Relaxed point defects in ZrO2 (P42/nmc)

Each is one defect in a periodic cell, named by the atoms that it adds and removes. Nearby atoms may have rearranged, and its site needn't be the most stable one. Unless it was free, the lattice is the bulk crystal's, which may come from another functional.

F in place of one O atom (FO95Zr48, charge +1), relaxed in r2SCAN:
144
Lattice="0 -7.2029 10.4561 7.2029 -10.8044 0 7.2029 10.8044 0" pbc="T T T"
O 4.471 0.902 0.243
O 11.736 0.901 0.243
O 4.539 -6.321 0.267
O 8.102 -6.24 0.274
O 4.464 -2.679 0.267
O 8.102 -2.68 0.255
O 11.743 -2.679 0.267
O 8.103 0.903 0.258
O 4.463 4.483 0.267
O 8.104 4.483 0.267
O 8.104 8.043 0.281
F 0.899 0.902 0.374
Zr 4.501 -4.5 1.298
Zr 11.706 -4.501 1.299
Zr 8.103 -4.444 1.309
Zr 4.503 -0.891 1.307
Zr 8.102 -0.888 1.307
Zr 11.702 -0.891 1.307
Zr 4.506 2.695 1.308
Zr 8.104 2.69 1.314
Zr 11.702 2.695 1.308
Zr 8.104 6.248 1.317
Zr 8.103 -7.957 1.369
Zr 0.9 -1.042 1.372
O 9.912 -8.084 2.349
O 2.695 -4.496 2.346
O 6.308 -4.506 2.341
O 9.898 -4.506 2.34
O 6.298 -0.895 2.338
O 9.907 -0.895 2.338
O 6.3 2.697 2.341
O 9.908 2.696 2.341
O 6.309 6.309 2.346
O 6.294 -8.086 2.35
O 2.71 -0.914 2.353
O 13.497 -0.915 2.352
O 8.103 -9.904 2.875
O 4.492 -6.292 2.877
O 8.103 -6.338 2.871
O 0.901 -2.662 2.881
O 4.509 -2.71 2.88
O 8.103 -2.691 2.871
O 11.697 -2.71 2.88
O 4.496 0.901 2.871
O 8.103 0.9 2.882
O 11.71 0.901 2.87
O 4.512 4.513 2.877
O 8.104 4.494 2.897
Zr 6.314 -9.908 3.916
Zr 2.706 -6.3 3.932
Zr 6.282 -6.302 3.926
Zr 9.925 -6.303 3.926
Zr 2.721 -2.702 3.934
Zr 6.303 -2.695 3.919
Zr 9.903 -2.695 3.919
Zr 13.485 -2.702 3.934
Zr 2.689 0.895 3.916
Zr 6.297 0.904 3.921
Zr 9.909 0.905 3.921
Zr 6.298 4.505 3.931
O 6.308 -11.705 4.96
O 6.303 -8.106 4.954
O 9.903 -8.107 4.954
O 2.706 -4.502 4.964
O 6.299 -4.496 4.953
O 9.908 -4.496 4.953
O 13.499 -4.502 4.964
O 2.696 -0.901 4.96
O 6.304 -0.897 4.953
O 9.903 -0.896 4.953
O 6.297 2.702 4.958
O 9.909 2.702 4.958
O 4.504 -9.907 5.489
O 8.103 -9.907 5.491
O 4.514 -6.302 5.482
O 8.104 -6.297 5.485
O 11.691 -6.302 5.482
O 0.899 -2.711 5.502
O 4.499 -2.694 5.49
O 8.103 -2.696 5.49
O 11.708 -2.694 5.49
O 4.499 0.896 5.489
O 8.103 0.909 5.505
O 8.103 4.503 5.54
Zr 8.103 -11.708 6.533
Zr 4.514 -8.111 6.519
Zr 8.104 -8.104 6.52
Zr 11.693 -8.111 6.518
Zr 4.514 -4.496 6.523
Zr 8.104 -4.495 6.523
Zr 11.693 -4.496 6.522
Zr 4.502 -0.896 6.538
Zr 8.104 -0.896 6.534
Zr 11.705 -0.895 6.537
Zr 0.9 -4.496 6.559
Zr 8.103 2.697 6.556
O 6.302 -11.71 7.573
O 9.904 -11.711 7.573
O 2.717 -8.082 7.572
O 6.309 -8.11 7.565
O 9.898 -8.11 7.565
O 2.718 -4.518 7.575
O 6.31 -4.493 7.565
O 9.897 -4.492 7.566
O 13.488 -4.519 7.574
O 6.304 -0.891 7.571
O 9.903 -0.892 7.571
O 6.286 2.722 7.573
O 8.103 -13.524 8.12
O 4.497 -9.897 8.107
O 8.104 -9.912 8.106
O 4.532 -6.3 8.082
O 8.104 -6.303 8.101
O 11.675 -6.3 8.082
O 4.499 -2.706 8.108
O 8.103 -2.692 8.111
O 11.708 -2.706 8.108
O 4.506 0.906 8.107
O 8.104 0.922 8.123
O 0.9 -6.299 8.207
Zr 6.302 -9.896 9.134
Zr 9.905 -9.896 9.134
Zr 2.77 -6.301 9.103
Zr 6.321 -6.301 9.145
Zr 9.887 -6.302 9.146
Zr 13.436 -6.301 9.103
Zr 6.3 -2.706 9.137
Zr 9.907 -2.706 9.137
Zr 6.3 -13.507 9.158
Zr 2.703 -9.9 9.159
Zr 2.703 -2.702 9.158
Zr 6.301 0.904 9.159
O 6.395 -15.33 10.194
O 6.279 -11.685 10.181
O 9.926 -11.685 10.181
O 2.607 -8.076 10.194
O 6.291 -8.096 10.184
O 9.914 -8.097 10.184
O 13.602 -8.077 10.194
O 2.603 -4.527 10.193
O 6.291 -4.506 10.186
O 9.917 -4.507 10.185
O 6.28 -0.918 10.183
O 9.927 -0.917 10.183

F in place of one O atom (FO95Zr48, charge -1), relaxed in r2SCAN:
144
Lattice="0 -7.2029 10.4561 7.2029 -10.8044 0 7.2029 10.8044 0" pbc="T T T"
O 11.527 0.965 0.085
O 4.525 0.911 0.249
O 4.53 -6.374 0.266
O 8.131 -6.299 0.279
O 4.532 -2.743 0.272
O 8.085 -2.718 0.255
O 11.754 -2.625 0.292
F 1.232 0.879 0.318
O 8.064 0.887 0.263
O 4.52 4.522 0.261
O 8.045 4.546 0.275
O 8.117 8.12 0.277
Zr 4.5 -4.562 1.298
Zr 8.092 -4.506 1.297
Zr 11.71 -4.433 1.305
Zr 4.462 -0.916 1.279
Zr 8.133 -0.913 1.3
Zr 11.779 -0.728 1.25
Zr 11.802 2.61 1.328
Zr 4.488 2.724 1.277
Zr 8.129 2.724 1.28
Zr 8.097 6.339 1.298
Zr 8.028 -8.063 1.386
Zr 0.728 -0.911 1.431
O 9.895 -8.152 2.313
O 9.875 -4.563 2.307
O 2.682 -4.496 2.325
O 6.309 -4.514 2.345
O 2.665 -0.905 2.309
O 6.304 -0.917 2.312
O 9.95 -0.929 2.319
O 6.297 2.659 2.315
O 9.93 2.677 2.293
O 6.327 6.251 2.341
O 6.286 -7.933 2.468
O 13.404 -1.142 2.484
O 8.087 -9.941 2.884
O 8.108 -6.34 2.875
O 4.476 -6.238 2.891
O 0.886 -2.706 2.897
O 4.491 -2.698 2.871
O 8.106 -2.701 2.865
O 4.498 0.853 2.87
O 8.108 0.869 2.87
O 11.681 0.908 2.851
O 8.11 4.433 2.902
O 4.502 4.461 2.863
O 11.677 -2.929 2.955
Zr 6.28 -9.921 3.882
Zr 2.702 -6.305 3.913
Zr 6.284 -6.299 3.944
Zr 9.915 -6.303 3.892
Zr 2.697 -2.707 3.896
Zr 6.293 -2.676 3.887
Zr 9.898 -2.704 3.902
Zr 2.708 0.88 3.902
Zr 6.295 0.892 3.873
Zr 9.88 0.894 3.913
Zr 6.294 4.476 3.897
Zr 13.473 -2.73 3.977
O 9.892 -8.106 4.923
O 2.697 -4.502 4.941
O 9.893 -4.513 4.938
O 2.672 -0.92 4.938
O 6.31 -0.891 4.939
O 9.91 -0.914 4.94
O 6.299 2.68 4.944
O 9.916 2.699 4.924
O 6.302 -11.698 4.995
O 6.285 -8.131 4.976
O 13.496 -4.566 4.983
O 6.296 -4.464 4.951
O 4.478 -9.919 5.475
O 8.117 -9.911 5.486
O 4.527 -6.302 5.484
O 8.061 -6.303 5.476
O 11.678 -6.319 5.455
O 0.866 -2.727 5.517
O 4.493 -2.685 5.479
O 8.104 -2.694 5.484
O 11.726 -2.708 5.519
O 4.47 0.888 5.483
O 8.128 0.901 5.495
O 8.118 4.486 5.547
Zr 8.088 -11.702 6.524
Zr 4.523 -8.117 6.505
Zr 8.071 -8.116 6.508
Zr 11.675 -8.113 6.501
Zr 4.519 -4.485 6.505
Zr 8.075 -4.495 6.509
Zr 11.688 -4.526 6.507
Zr 4.486 -0.903 6.532
Zr 8.096 -0.909 6.527
Zr 11.706 -0.893 6.538
Zr 8.1 2.684 6.547
Zr 0.899 -4.513 6.558
O 2.714 -8.073 7.531
O 9.876 -8.103 7.535
O 2.724 -4.545 7.54
O 9.882 -4.504 7.536
O 6.3 -11.742 7.589
O 9.895 -11.708 7.551
O 6.299 -8.169 7.567
O 13.477 -4.522 7.589
O 6.298 -4.447 7.554
O 6.292 -0.867 7.558
O 9.894 -0.9 7.554
O 6.278 2.723 7.564
O 11.663 -6.307 8.028
O 8.11 -13.548 8.124
O 4.492 -9.935 8.095
O 8.096 -9.937 8.103
O 4.567 -6.31 8.064
O 8.051 -6.303 8.069
O 4.491 -2.685 8.095
O 8.093 -2.67 8.099
O 11.695 -2.718 8.121
O 4.489 0.926 8.109
O 8.103 0.931 8.118
O 0.892 -6.299 8.225
Zr 6.3 -13.518 9.149
Zr 9.886 -9.885 9.138
Zr 2.805 -6.304 9.088
Zr 9.85 -6.286 9.106
Zr 13.416 -6.29 9.092
Zr 6.293 -2.686 9.149
Zr 9.888 -2.701 9.128
Zr 6.286 0.92 9.149
Zr 2.702 -9.904 9.157
Zr 6.29 -9.917 9.153
Zr 6.316 -6.308 9.177
Zr 2.71 -2.697 9.163
O 2.834 -8.111 10.114
O 9.839 -8.098 10.147
O 2.75 -4.499 10.14
O 9.732 -4.477 10.121
O 6.434 -15.345 10.214
O 6.3 -11.736 10.186
O 9.947 -11.678 10.169
O 6.288 -8.119 10.164
O 13.597 -8.055 10.199
O 6.306 -4.49 10.159
O 6.272 -0.864 10.17
O 9.927 -0.915 10.181

N in place of one O atom (NO39Zr20, atomic moments summing to 0.7 μB), loosely relaxed in r2SCAN:
60
Lattice="3.6015 7.2029 -5.2281 3.6015 7.2029 5.2281 7.2029 -3.6015 -5.2281" pbc="T T T"
O 9.911 2.674 -8.094
O 8.11 4.487 -7.573
Zr 6.31 4.486 -6.541
Zr 9.914 4.491 -6.525
O 6.303 2.702 -5.482
O 9.921 2.685 -5.497
O 6.367 6.278 -5.498
O 9.936 6.306 -5.501
O 13.541 9.978 -5.483
O 8.106 0.897 -4.957
O 4.496 4.506 -4.956
O 8.142 4.486 -4.958
O 8.141 8.094 -4.956
O 11.739 8.137 -4.952
Zr 8.081 -0.878 -3.888
Zr 4.497 2.707 -3.905
Zr 8.108 2.693 -3.905
Zr 4.523 6.28 -3.887
Zr 8.107 6.293 -3.934
Zr 11.712 6.313 -3.948
Zr 8.095 9.879 -3.912
Zr 11.713 9.927 -3.911
O 6.287 -0.901 -2.879
O 2.695 2.711 -2.881
O 6.303 2.7 -2.877
O 9.91 2.691 -2.881
O 6.318 6.302 -2.877
O 9.908 6.301 -2.888
O 6.296 9.93 -2.866
O 9.904 9.903 -2.872
O 4.506 0.908 -2.352
O 8.099 4.495 -2.352
O 8.098 0.926 -2.325
O 4.508 4.476 -2.324
O 4.503 8.104 -2.349
O 8.097 8.118 -2.345
O 11.699 8.095 -2.334
O 8.11 11.714 -2.333
Zr 2.675 0.85 -1.358
Zr 9.931 4.554 -1.36
Zr 6.29 0.914 -1.294
Zr 2.697 4.474 -1.298
Zr 6.317 4.491 -1.293
Zr 6.295 8.116 -1.297
Zr 9.899 8.121 -1.313
Zr 6.306 11.735 -1.299
O 2.666 2.629 -0.255
O 6.303 2.701 -0.257
O 6.271 6.3 -0.271
O 9.841 6.327 -0.271
O 6.287 9.921 -0.268
N 0.899 0.9 0.204
O 4.501 8.104 0.24
O 4.467 4.468 0.277
O 8.063 4.511 0.273
O 8.063 8.119 0.27
Zr 4.494 6.292 1.28
Zr 8.098 6.311 1.294
O 6.298 6.303 2.342
O 4.503 8.104 2.791

N in place of one O atom (NO95Zr48, charge -1), relaxed in r2SCAN:
144
Lattice="0 -7.2029 10.4561 7.2029 -10.8044 0 7.2029 10.8044 0" pbc="T T T"
N 0.9 0.9 0.179
O 4.468 -6.288 0.28
O 8.105 -6.331 0.262
O 4.535 -2.716 0.281
O 8.104 -2.714 0.286
O 11.671 -2.716 0.282
O 4.545 0.9 0.295
O 8.103 0.9 0.288
O 11.66 0.901 0.296
O 4.534 4.516 0.28
O 8.101 4.516 0.272
O 8.1 8.132 0.256
Zr 8.103 -8.172 1.276
Zr 4.503 -4.502 1.314
Zr 8.104 -4.532 1.307
Zr 11.703 -4.502 1.313
Zr 4.497 -0.905 1.306
Zr 8.103 -0.905 1.307
Zr 11.71 -0.904 1.306
Zr 0.901 -0.834 1.275
Zr 4.496 2.705 1.304
Zr 8.103 2.708 1.3
Zr 11.71 2.706 1.304
Zr 8.103 6.332 1.3
O 6.305 -8.103 2.348
O 9.902 -8.103 2.347
O 2.705 -4.507 2.337
O 6.299 -4.496 2.342
O 9.908 -4.496 2.342
O 2.699 -0.902 2.346
O 6.305 -0.902 2.345
O 9.902 -0.902 2.345
O 13.507 -0.904 2.345
O 6.304 2.705 2.341
O 9.902 2.704 2.342
O 6.298 6.298 2.337
O 8.103 -9.905 2.893
O 4.506 -6.304 2.894
O 8.103 -6.251 2.909
O 0.9 -2.754 2.901
O 4.5 -2.701 2.896
O 8.104 -2.705 2.899
O 11.707 -2.701 2.897
O 4.502 0.901 2.899
O 8.103 0.901 2.892
O 11.705 0.899 2.899
O 4.497 4.5 2.894
O 8.103 4.505 2.872
Zr 6.298 -9.899 3.925
Zr 2.695 -6.304 3.91
Zr 6.308 -6.304 3.923
Zr 9.899 -6.304 3.923
Zr 2.695 -2.698 3.919
Zr 6.304 -2.705 3.924
Zr 9.904 -2.705 3.924
Zr 13.511 -2.698 3.919
Zr 2.705 0.905 3.924
Zr 6.304 0.898 3.921
Zr 9.902 0.897 3.921
Zr 6.307 4.501 3.91
O 6.297 -11.703 4.957
O 6.303 -8.101 4.962
O 9.903 -8.101 4.961
O 2.698 -4.503 4.952
O 6.303 -4.504 4.96
O 9.903 -4.504 4.96
O 13.509 -4.504 4.953
O 2.705 -0.898 4.958
O 6.3 -0.902 4.957
O 9.908 -0.903 4.957
O 6.307 2.702 4.954
O 9.899 2.701 4.954
O 4.498 -9.899 5.512
O 8.102 -9.902 5.507
O 4.494 -6.303 5.508
O 8.103 -6.306 5.514
O 11.712 -6.304 5.508
O 0.9 -2.691 5.5
O 4.502 -2.705 5.512
O 8.103 -2.703 5.508
O 11.705 -2.706 5.512
O 4.506 0.905 5.512
O 8.104 0.894 5.496
O 8.104 4.502 5.458
Zr 8.104 -11.702 6.54
Zr 8.103 -8.102 6.548
Zr 0.901 -4.507 6.513
Zr 4.496 -4.509 6.549
Zr 8.103 -4.506 6.545
Zr 11.71 -4.51 6.548
Zr 4.501 -0.901 6.535
Zr 8.103 -0.902 6.538
Zr 11.705 -0.902 6.535
Zr 8.103 2.708 6.514
Zr 4.497 -8.094 6.551
Zr 11.709 -8.095 6.551
O 6.302 -11.7 7.569
O 9.904 -11.701 7.569
O 2.689 -8.117 7.569
O 6.301 -8.107 7.575
O 9.905 -8.107 7.574
O 2.689 -4.486 7.568
O 6.301 -4.498 7.571
O 9.906 -4.498 7.572
O 13.517 -4.49 7.569
O 6.301 -0.903 7.566
O 9.905 -0.905 7.567
O 6.314 2.685 7.568
O 0.901 -6.303 8.017
O 8.102 -13.494 8.111
O 4.504 -9.909 8.123
O 8.104 -9.906 8.123
O 4.499 -6.303 8.122
O 8.103 -6.302 8.125
O 11.707 -6.305 8.122
O 4.504 -2.696 8.122
O 8.103 -2.699 8.117
O 11.703 -2.697 8.122
O 4.498 0.896 8.123
O 8.104 0.887 8.107
Zr 6.304 -13.507 9.145
Zr 2.699 -9.902 9.143
Zr 2.699 -2.703 9.145
Zr 6.305 0.903 9.144
Zr 6.303 -9.91 9.161
Zr 9.904 -9.91 9.162
Zr 2.632 -6.304 9.176
Zr 6.287 -6.303 9.153
Zr 9.92 -6.303 9.154
Zr 13.576 -6.302 9.175
Zr 6.304 -2.695 9.158
Zr 9.901 -2.695 9.157
O 6.221 -15.288 10.181
O 6.315 -11.719 10.186
O 9.894 -11.719 10.186
O 2.783 -8.123 10.18
O 6.318 -8.11 10.182
O 9.889 -8.109 10.182
O 13.419 -8.121 10.179
O 2.786 -4.484 10.179
O 6.317 -4.496 10.18
O 9.887 -4.495 10.18
O 6.313 -0.887 10.183
O 9.891 -0.886 10.183

N in place of one O atom (NO95Zr48, charge +1), relaxed in r2SCAN:
144
Lattice="0 -7.2029 10.4561 7.2029 -10.8044 0 7.2029 10.8044 0" pbc="T T T"
O 8.108 -6.306 0.243
N 0.901 0.901 0.221
O 8.098 8.101 0.245
O 4.449 -6.274 0.268
O 4.554 -2.733 0.26
O 8.102 -2.703 0.255
O 11.655 -2.73 0.26
O 4.524 0.9 0.271
O 8.103 0.903 0.256
O 11.681 0.899 0.27
O 4.551 4.529 0.269
O 8.104 4.502 0.309
Zr 8.105 -8.077 1.302
Zr 4.493 -4.503 1.315
Zr 8.104 -4.491 1.301
Zr 11.713 -4.502 1.312
Zr 0.898 -0.929 1.299
Zr 4.492 -0.942 1.313
Zr 8.102 -0.914 1.302
Zr 11.711 -0.943 1.313
Zr 4.502 2.742 1.322
Zr 8.104 2.704 1.33
Zr 11.706 2.741 1.322
Zr 8.102 6.3 1.327
O 6.296 -4.503 2.337
O 9.912 -4.502 2.337
O 6.307 -0.906 2.337
O 9.898 -0.904 2.337
O 6.305 -8.079 2.358
O 9.901 -8.08 2.358
O 2.706 -4.507 2.352
O 2.695 -0.921 2.355
O 13.511 -0.92 2.355
O 6.305 2.704 2.355
O 9.9 2.706 2.354
O 6.295 6.298 2.351
O 8.103 -9.898 2.817
O 4.494 -6.316 2.885
O 8.104 -6.266 2.883
O 0.899 -2.734 2.874
O 4.5 -2.688 2.872
O 8.104 -2.716 2.873
O 11.705 -2.688 2.872
O 4.496 0.893 2.866
O 8.102 0.894 2.863
O 11.709 0.9 2.866
O 4.509 4.49 2.886
O 8.102 4.507 2.973
Zr 6.299 -9.888 3.897
Zr 6.307 -6.304 3.917
Zr 9.901 -6.303 3.918
Zr 2.696 -2.674 3.911
Zr 6.298 -2.719 3.911
Zr 9.908 -2.719 3.912
Zr 13.507 -2.677 3.913
Zr 2.701 0.919 3.896
Zr 6.297 0.872 3.898
Zr 9.907 0.874 3.898
Zr 2.716 -6.305 3.96
Zr 6.288 4.499 3.961
O 6.283 -0.927 4.948
O 9.926 -0.926 4.948
O 6.286 -11.676 4.951
O 6.273 -8.096 4.958
O 9.928 -8.096 4.958
O 2.657 -4.477 4.967
O 6.274 -4.51 4.96
O 9.936 -4.51 4.962
O 13.548 -4.478 4.968
O 2.715 -0.871 4.951
O 6.344 2.669 4.964
O 9.859 2.671 4.964
O 8.101 -9.885 5.448
O 4.475 -9.894 5.49
O 4.447 -6.303 5.492
O 8.102 -6.303 5.484
O 11.757 -6.304 5.491
O 4.474 -2.712 5.494
O 8.104 -2.718 5.48
O 11.734 -2.711 5.495
O 0.9 -2.629 5.46
O 8.103 0.826 5.457
O 4.527 0.91 5.489
O 8.102 4.499 5.704
Zr 8.103 -11.643 6.537
Zr 4.484 -8.1 6.542
Zr 8.104 -8.108 6.52
Zr 11.724 -8.101 6.543
Zr 4.482 -4.509 6.545
Zr 8.1 -4.504 6.529
Zr 11.721 -4.508 6.545
Zr 0.9 -4.396 6.477
Zr 8.103 -0.953 6.547
Zr 4.502 -0.898 6.497
Zr 11.704 -0.896 6.5
Zr 8.102 2.59 6.477
O 6.285 -11.677 7.563
O 9.922 -11.675 7.562
O 6.315 -8.154 7.555
O 9.891 -8.155 7.555
O 2.637 -7.917 7.594
O 2.638 -4.69 7.594
O 13.568 -4.689 7.595
O 6.314 -4.453 7.562
O 9.889 -4.453 7.563
O 6.284 -0.93 7.566
O 9.92 -0.93 7.567
O 6.365 2.887 7.593
O 8.105 -13.521 8.066
O 8.103 -9.933 8.097
O 4.454 -9.846 8.1
O 4.627 -6.304 8.074
O 8.102 -6.304 8.076
O 11.578 -6.303 8.073
O 4.457 -2.764 8.103
O 11.75 -2.765 8.106
O 8.102 -2.673 8.13
O 8.101 0.913 8.069
O 4.547 0.961 8.097
Zr 6.291 -9.903 9.13
Zr 9.917 -9.901 9.128
Zr 6.284 -2.707 9.142
Zr 9.919 -2.706 9.143
Zr 6.318 -13.5 9.16
Zr 2.687 -9.917 9.161
O 0.9 -6.301 9.202
Zr 2.956 -6.302 9.231
Zr 6.366 -6.301 9.172
Zr 9.839 -6.299 9.172
Zr 13.249 -6.302 9.231
Zr 2.686 -2.694 9.161
Zr 6.314 0.888 9.162
O 6.21 -15.262 10.215
O 6.324 -11.721 10.174
O 9.888 -11.718 10.172
O 2.793 -8.15 10.212
O 6.314 -8.104 10.175
O 9.897 -8.104 10.176
O 13.415 -8.15 10.214
O 2.793 -4.457 10.215
O 6.308 -4.502 10.188
O 9.893 -4.502 10.186
O 6.316 -0.89 10.181
O 9.885 -0.887 10.183

N in place of one O atom (NO95Zr48, charge +3), relaxed in r2SCAN:
144
Lattice="0 -7.2029 10.4561 7.2029 -10.8044 0 7.2029 10.8044 0" pbc="T T T"
O 4.408 -2.7 0.241
O 8.098 -2.703 0.206
O 4.548 0.916 0.171
O 8.1 0.87 0.238
O 11.718 0.896 0.194
O 4.643 -6.417 0.25
O 8.049 -6.209 0.259
O 11.798 -2.663 0.266
O 4.475 4.454 0.251
O 8.098 4.471 0.265
O 8.166 8.012 0.271
N 2.071 -0.03 0.472
Zr 4.481 -4.57 1.242
Zr 4.715 -0.917 1.247
Zr 11.696 -4.507 1.301
Zr 8.051 -4.437 1.306
Zr 8.144 -0.919 1.271
Zr 11.611 -0.881 1.253
Zr 11.655 2.649 1.344
Zr 4.495 2.676 1.287
Zr 8.066 2.667 1.303
Zr 8.092 6.213 1.319
Zr 8.073 -7.92 1.38
Zr 0.591 -1.156 1.489
O 2.645 -0.518 1.724
O 9.849 -4.59 2.294
O 6.242 -4.441 2.335
O 6.271 2.67 2.347
O 9.871 2.726 2.331
O 6.247 -8.051 2.372
O 9.905 -8.131 2.358
O 2.686 -4.451 2.367
O 6.388 -0.911 2.356
O 9.895 -0.924 2.354
O 6.322 6.344 2.356
O 13.263 -0.989 2.48
O 7.974 -9.964 2.695
O 4.452 -6.266 2.845
O 4.416 -2.484 2.849
O 4.503 0.812 2.845
O 11.656 0.947 2.847
O 8.068 -6.355 2.85
O 11.622 -2.868 2.898
O 8.086 -2.732 2.851
O 0.889 -2.617 2.929
O 8.098 0.915 2.868
O 4.51 4.52 2.861
O 8.074 4.492 2.902
Zr 2.65 0.957 3.844
Zr 6.256 -9.925 3.916
Zr 2.687 -6.357 3.917
Zr 6.242 -6.328 3.918
Zr 9.917 -6.285 3.897
Zr 6.251 -2.691 3.891
Zr 9.855 -2.716 3.922
Zr 6.282 0.895 3.913
Zr 9.871 0.876 3.932
Zr 2.698 -2.85 3.989
Zr 13.398 -2.759 3.97
Zr 6.278 4.472 3.953
O 2.589 -0.915 4.652
O 6.296 -8.129 4.948
O 9.863 -8.093 4.931
O 6.244 -4.487 4.934
O 9.896 2.671 4.934
O 6.33 -11.731 4.987
O 2.694 -4.597 5.018
O 9.888 -4.506 4.955
O 13.475 -4.543 5.003
O 6.258 -0.907 4.965
O 9.879 -0.926 4.967
O 6.243 2.668 4.972
O 8.097 -9.903 5.398
O 4.53 -6.338 5.44
O 4.508 -9.943 5.464
O 8.05 -6.294 5.456
O 11.661 -6.32 5.463
O 0.923 -2.771 5.52
O 4.426 -2.71 5.464
O 8.059 -2.706 5.466
O 11.717 -2.708 5.489
O 4.405 0.878 5.459
O 8.088 0.889 5.494
O 8.052 4.465 5.569
Zr 8.079 -11.716 6.455
Zr 4.519 -8.134 6.502
Zr 8.086 -8.114 6.481
Zr 11.678 -8.134 6.501
Zr 4.547 -4.534 6.494
Zr 8.09 -4.509 6.495
Zr 11.685 -4.522 6.514
Zr 4.538 -0.904 6.513
Zr 8.103 -0.921 6.523
Zr 11.723 -0.915 6.546
Zr 0.895 -4.532 6.591
Zr 8.121 2.662 6.573
O 9.901 -11.706 7.451
O 9.875 -8.141 7.544
O 2.74 -8.032 7.497
O 6.317 -11.75 7.577
O 6.308 -8.148 7.568
O 2.744 -4.519 7.586
O 6.327 -4.46 7.558
O 9.878 -4.491 7.561
O 13.465 -4.544 7.617
O 6.308 -0.859 7.579
O 9.901 -0.881 7.586
O 6.281 2.718 7.602
O 8.094 -9.951 8.04
O 4.598 -6.263 8.01
O 11.634 -6.317 8.038
O 8.113 -13.563 8.118
O 4.495 -9.934 8.078
O 8.096 -6.313 8.065
O 4.509 -2.687 8.089
O 8.105 -2.663 8.094
O 11.709 -2.721 8.105
O 4.514 0.903 8.093
O 8.115 0.925 8.118
O 0.911 -6.29 8.279
Zr 13.403 -6.335 9.048
Zr 2.829 -6.169 9.031
Zr 2.71 -10.074 9.131
Zr 6.306 -9.941 9.086
Zr 9.886 -9.918 9.062
Zr 6.327 -6.301 9.131
Zr 9.859 -6.318 9.112
Zr 9.899 -2.791 9.101
Zr 2.717 -2.693 9.136
Zr 6.301 -2.713 9.135
Zr 6.331 -13.563 9.17
Zr 6.305 0.883 9.153
O 2.652 -8.059 9.938
O 9.972 -11.681 10.126
O 6.622 -15.493 10.236
O 6.231 -11.701 10.165
O 6.282 -8.132 10.19
O 9.905 -8.123 10.169
O 2.552 -4.486 10.221
O 6.335 -4.51 10.177
O 9.899 -4.538 10.184
O 9.979 -1.02 10.195
O 6.282 -0.922 10.188
O 13.658 -8.034 10.278
